Relaxed surfaces of Zr5As2Te4 (C2/m)

Miller indices refer to the conventional cell with roughly a = 20.6 Å, b = 3.9 Å, c = 6.7 Å, beta = 96.2°. A slab's termination, or an adsorbate's site, needn't be the most stable one. Unless it was free, the lattice is the bulk crystal's, which may come from another functional.

A (20-1) slab (4 As, 8 Te and 10 Zr atoms), relaxed in r2SCAN:
22
Lattice="3.9585 0 0 1.9793 11.5498 0 0 0 24.9564" pbc="T T F"
Te 3.959 10.545 7.373
As 3.958 6.611 7.847
Te 3.959 2.759 8.092
Zr 1.979 8.393 8.122
Zr 1.979 4.916 8.565
Zr 3.958 0.032 9.296
Zr 3.959 6.84 10.627
Te 1.979 9.046 10.833
Zr 3.959 3.255 11.01
As 1.979 5.072 11.219
Te 1.979 0.938 11.256
As 3.958 3.009 13.738
Te 3.958 7.143 13.7
Zr 1.979 4.827 13.947
Te 1.979 10.586 14.124
Zr 1.979 1.242 14.33
Zr 1.979 8.05 15.661
Zr 3.959 3.166 16.391
Zr 1.979 11.238 16.835
Te 1.979 5.323 16.865
As 1.979 1.471 17.109
Te 3.958 9.087 17.583

A (20-1) slab with As2Te6Zr4 beyond the crystal's formula (10 As, 22 Te and 24 Zr atoms, net moment 0.9 μB), relaxed in r2SCAN:
56
Lattice="3.9585 0 0 0 23.0997 0 0 0 31.0004" pbc="T T F"
Te 0 10.443 7.41
As 0 6.511 7.812
Zr 1.979 8.275 8.07
Te 0 2.652 8.309
Te 1.979 14.198 8.329
Zr 1.979 4.792 8.529
Zr 1.979 11.677 9.254
Te 0 19.894 9.875
Zr 0 6.732 10.621
Te 1.979 8.928 10.761
Zr 1.979 18.113 10.783
As 0 16.256 10.942
As 1.979 4.901 11.112
Zr 0 3.024 11.203
Zr 1.979 14.475 11.279
Te 1.979 0.892 11.379
Te 0 12.244 11.364
Te 1.979 18.754 13.531
Te 0 7.22 13.557
Zr 0 16.423 13.746
Zr 1.979 4.954 13.765
As 0 3.152 13.985
As 1.979 14.665 13.985
Zr 1.979 1.344 14.304
Te 1.979 10.706 14.321
Zr 0 12.884 14.294
Te 0 22.257 14.324
Zr 1.979 8.082 15.5
Zr 0 19.632 15.5
Zr 0 3.28 16.706
Te 1.979 5.457 16.68
Zr 1.979 14.819 16.696
Te 0 17.006 16.676
As 1.979 1.498 17.015
As 0 13.011 17.016
Zr 1.979 11.209 17.236
Zr 0 22.84 17.254
Te 0 8.943 17.443
Te 1.979 20.509 17.469
Te 0 3.92 19.636
Te 1.979 15.272 19.621
Zr 1.979 1.689 19.721
Zr 0 13.139 19.797
As 1.979 11.263 19.888
As 0 23.007 20.058
Te 1.979 7.236 20.24
Zr 1.979 21.151 20.218
Zr 0 9.432 20.379
Te 0 19.369 21.126
Zr 1.979 4.487 21.747
Zr 1.979 11.371 22.471
Te 1.979 1.966 22.672
Te 0 13.512 22.691
Zr 1.979 7.888 22.931
As 0 9.653 23.188
Te 0 5.721 23.591

A (20-1) slab with As2Te4Zr4 beyond the crystal's formula (10 As, 20 Te and 24 Zr atoms, net moment 1.4 μB), relaxed in r2SCAN:
54
Lattice="3.9585 0 0 0 23.0997 0 0 0 30.9541" pbc="T T F"
Te 1.979 11.83 6.739
Zr 0 10.077 7.715
As 1.979 8.211 7.825
Te 1.979 4.345 8.176
Zr 0 6.458 8.392
Te 1.979 22.035 10.333
Te 0 10.753 10.461
Zr 1.979 8.426 10.658
As 0 6.64 10.935
As 1.979 18.132 10.939
Te 0 2.635 11.095
Zr 1.979 4.825 11.127
Zr 0 19.914 11.118
Te 1.979 14.305 11.299
Zr 0 16.456 11.658
Zr 0 23.053 12.267
Zr 1.979 11.634 12.459
Zr 0 6.772 13.529
Te 1.979 8.955 13.585
Zr 1.979 18.353 13.727
Te 0 20.562 13.831
As 1.979 4.948 13.915
Zr 0 3.132 14.007
Te 1.979 0.844 14.229
Zr 1.979 14.809 14.248
As 0 16.602 14.272
Te 0 12.508 14.418
Te 0 7.123 16.536
As 0 3.029 16.682
Zr 1.979 4.822 16.707
Te 1.979 18.788 16.725
Zr 0 16.5 16.947
As 1.979 14.683 17.039
Te 0 22.169 17.123
Zr 1.979 1.279 17.227
Te 1.979 10.677 17.369
Zr 0 12.859 17.425
Zr 1.979 7.997 18.495
Zr 0 19.678 18.688
Zr 0 3.175 19.296
Te 1.979 5.326 19.655
Zr 1.979 14.807 19.827
Zr 0 22.817 19.837
Te 0 16.997 19.859
As 1.979 1.5 20.015
As 0 12.992 20.019
Zr 1.979 11.206 20.296
Te 0 8.879 20.493
Te 1.979 20.697 20.621
Zr 0 13.173 22.563
Te 1.979 15.287 22.778
As 1.979 11.421 23.129
Zr 0 9.554 23.239
Te 1.979 7.801 24.215
